Relaxed structures: P6/mmm BaAg5(11-21) on Fm-3m SrO(100)

1 cell of BaAg5(11-21) on 4 of SrO(100), with [2-1-1-3] along [011]; the film is strained by +2.1% and −4.5% in the plane and +1.6% along its normal. The learned potential PET-MAD placed the film on the substrate, for up to three pairs of terminations. DFT then relaxed up to 6 Å on each side of the interface, with the rest of the substrate held and the rest of the film rigid, and the same atoms of each slab alone.

The interface (25 Ag, 5 Ba, 28 O and 28 Sr atoms), relaxed in r2SCAN+rVV10:
86
Lattice="7.2816 0 0 0 7.2816 0 0 0 43.2" pbc="T T F"
Sr 0 0 7.125
Sr 3.64 0 7.125
Sr 0 3.641 7.125
Sr 3.64 3.641 7.125
O 1.819 1.816 7.196
O 5.46 1.816 7.196
O 1.819 5.457 7.196
O 5.46 5.457 7.196
O 3.639 0.001 9.677
O 7.28 0.001 9.677
Sr 1.821 1.822 9.675
Sr 5.462 1.822 9.675
O 3.639 3.642 9.677
O 7.28 3.642 9.677
Sr 1.821 5.463 9.675
Sr 5.462 5.463 9.675
Sr 0 0 12.257
Sr 3.641 0 12.257
O 1.82 1.82 12.257
O 5.461 1.82 12.257
Sr 0 3.641 12.257
Sr 3.641 3.641 12.257
O 1.82 5.461 12.257
O 5.461 5.461 12.257
O 0 0 14.831
O 3.641 0 14.831
Sr 1.82 1.82 14.831
Sr 5.461 1.82 14.831
O 0 3.641 14.831
O 3.641 3.641 14.831
Sr 1.82 5.461 14.831
Sr 5.461 5.461 14.831
Sr 0 0 17.406
Sr 3.641 0 17.406
O 1.82 1.82 17.406
O 5.461 1.82 17.406
Sr 0 3.641 17.406
Sr 3.641 3.641 17.406
O 1.82 5.461 17.406
O 5.461 5.461 17.406
Sr 5.457 1.815 19.922
Sr 1.824 1.819 19.973
O 0.01 3.65 20.014
O 3.626 3.661 19.978
Sr 1.82 5.458 20.006
Sr 5.461 5.463 19.975
O 0.021 7.264 19.977
O 3.624 7.262 20.01
O 5.457 1.812 22.316
O 1.839 1.827 22.43
O 5.472 5.476 22.438
Sr 7.262 0.029 22.492
Sr 3.671 3.616 22.495
Sr 3.723 0.082 22.622
Sr 7.185 3.538 22.598
O 1.812 5.45 22.797
Ag 1.803 1.756 25.322
Ba 1.692 5.341 25.306
Ag 5.395 5.453 25.302
Ag 6.549 0.741 25.479
Ag 4.366 2.925 25.496
Ag 4.046 0.407 26.603
Ag 1.574 0.331 27.832
Ag 3.978 5.207 27.819
Ag 6.407 6.418 27.848
Ag 2.778 2.763 27.858
Ba 6.447 2.8 27.915
Ag 1.475 5.11 29.077
Ag 0.188 0.184 30.337
Ba 3.834 0.189 30.336
Ag 1.394 2.62 30.339
Ag 3.828 3.83 30.341
Ag 6.268 5.029 30.339
Ag 6.185 2.537 31.591
Ag 6.024 0.051 32.804
Ag 1.213 1.185 32.795
Ag 3.695 2.378 32.804
Ba 1.205 4.843 32.828
Ag 4.831 4.848 32.796
Ag 3.566 7.202 34.081
Ag 2.173 2.275 35.205
Ag 5.915 5.814 35.206
Ag 3.42 4.719 35.31
Ag 1.077 7.061 35.308
Ba 5.768 2.127 35.589
Ag 0.829 4.471 36.169

The strained slab of P6/mmm BaAg5(11-21) alone (25 Ag and 5 Ba atoms), relaxed in r2SCAN+rVV10:
30
Lattice="7.2816 0 0 0 7.2816 0 0 0 24" pbc="T T F"
Ba 1.735 5.351 6.502
Ag 6.546 0.675 6.61
Ag 4.34 2.88 6.61
Ag 1.782 1.725 6.811
Ag 5.39 5.398 6.81
Ag 4.107 0.441 7.929
Ba 6.44 2.773 9.129
Ag 1.64 0.274 9.195
Ag 2.817 2.771 9.181
Ag 3.94 5.255 9.194
Ag 6.437 6.431 9.18
Ag 1.44 5.054 10.374
Ag 0.182 0.156 11.655
Ba 3.828 0.161 11.655
Ag 1.388 2.592 11.657
Ag 3.822 3.802 11.66
Ag 6.262 5.001 11.657
Ag 6.179 2.509 12.91
Ag 6.018 0.023 14.123
Ag 1.207 1.157 14.113
Ag 3.689 2.35 14.123
Ba 1.199 4.814 14.146
Ag 4.825 4.819 14.115
Ag 3.56 7.174 15.4
Ag 2.167 2.247 16.523
Ag 5.909 5.786 16.525
Ag 3.414 4.691 16.629
Ag 1.071 7.032 16.627
Ba 5.762 2.099 16.908
Ag 0.823 4.443 17.488

The interface (25 Ag, 5 Ba, 28 O and 28 Sr atoms), relaxed in r2SCAN+rVV10:
86
Lattice="7.2816 0 0 0 7.2816 0 0 0 43.2" pbc="T T F"
Sr 0 0 7.232
Sr 3.64 0 7.232
Sr 0 3.641 7.232
Sr 3.64 3.641 7.232
O 1.819 1.816 7.303
O 5.46 1.816 7.303
O 1.819 5.457 7.303
O 5.46 5.457 7.303
O 3.639 0.001 9.783
O 7.28 0.001 9.783
Sr 1.821 1.822 9.782
Sr 5.462 1.822 9.782
O 3.639 3.642 9.783
O 7.28 3.642 9.783
Sr 1.821 5.463 9.782
Sr 5.462 5.463 9.782
Sr 0 0 12.363
Sr 3.641 0 12.363
O 1.82 1.82 12.363
O 5.461 1.82 12.363
Sr 0 3.641 12.363
Sr 3.641 3.641 12.363
O 1.82 5.461 12.363
O 5.461 5.461 12.363
O 0 0 14.938
O 3.641 0 14.938
Sr 1.82 1.82 14.938
Sr 5.461 1.82 14.938
O 0 3.641 14.938
O 3.641 3.641 14.938
Sr 1.82 5.461 14.938
Sr 5.461 5.461 14.938
Sr 0 0 17.512
Sr 3.641 0 17.512
O 1.82 1.82 17.512
O 5.461 1.82 17.512
Sr 0 3.641 17.512
Sr 3.641 3.641 17.512
O 1.82 5.461 17.512
O 5.461 5.461 17.512
Sr 1.85 1.809 20.077
Sr 5.445 1.804 20.062
O 0.015 3.656 20.073
O 3.638 3.666 20.098
Sr 1.84 5.48 20.092
Sr 5.45 5.49 20.077
O 0.025 7.278 20.098
O 3.629 7.269 20.111
O 1.855 1.846 22.494
O 5.481 1.839 22.521
Sr 7.264 3.622 22.503
O 5.488 5.495 22.494
Sr 7.28 0.051 22.681
Sr 3.693 3.638 22.681
Sr 3.682 0.04 22.831
O 1.783 5.422 22.965
Ag 5.852 2.208 24.915
Ba 1.278 4.916 25.47
Ag 0.935 1.159 25.986
Ag 3.353 2.288 25.975
Ag 4.803 4.573 25.985
Ag 5.932 6.991 25.974
Ag 3.387 7.024 27.106
Ba 5.752 2.107 28.263
Ag 3.169 4.515 28.343
Ag 0.878 6.807 28.344
Ag 2.068 2.015 28.46
Ag 5.659 5.704 28.458
Ag 0.737 4.374 29.656
Ag 0.646 1.873 30.876
Ag 3.08 3.083 30.878
Ag 5.52 4.281 30.876
Ba 3.086 6.723 30.874
Ag 6.722 6.719 30.874
Ag 5.446 1.799 32.144
Ag 2.947 1.625 33.326
Ag 5.268 6.585 33.325
Ag 0.455 0.448 33.353
Ba 0.465 4.103 33.352
Ag 4.093 4.092 33.353
Ag 2.802 6.441 34.591
Ag 1.5 1.482 35.74
Ag 5.122 5.144 35.74
Ag 2.542 3.994 35.862
Ag 0.356 6.181 35.867
Ba 5.177 1.532 36.015

The strained slab of P6/mmm BaAg5(11-21) alone (25 Ag and 5 Ba atoms), relaxed in r2SCAN+rVV10:
30
Lattice="7.2816 0 0 0 7.2816 0 0 0 24" pbc="T T F"
Ag 6.056 2.412 6.483
Ba 1.179 4.814 7.033
Ag 3.47 2.246 7.385
Ag 5.891 7.107 7.385
Ag 1.007 1.125 7.492
Ag 4.77 4.643 7.49
Ag 3.385 7.021 8.61
Ba 5.747 2.1 9.763
Ag 3.195 4.529 9.839
Ag 0.895 6.829 9.84
Ag 2.108 2.035 9.907
Ag 5.683 5.74 9.905
Ag 0.739 4.372 11.09
Ag 0.664 1.886 12.342
Ag 3.098 3.096 12.345
Ag 5.537 4.295 12.342
Ba 3.103 6.736 12.34
Ag 6.739 6.732 12.34
Ag 5.464 1.812 13.61
Ag 0.472 0.461 14.819
Ag 2.964 1.638 14.793
Ba 0.482 4.116 14.819
Ag 4.111 4.105 14.819
Ag 5.285 6.598 14.791
Ag 2.819 6.454 16.057
Ag 1.517 1.495 17.206
Ag 5.139 5.158 17.207
Ag 2.559 4.007 17.328
Ag 0.373 6.194 17.333
Ba 5.194 1.546 17.481
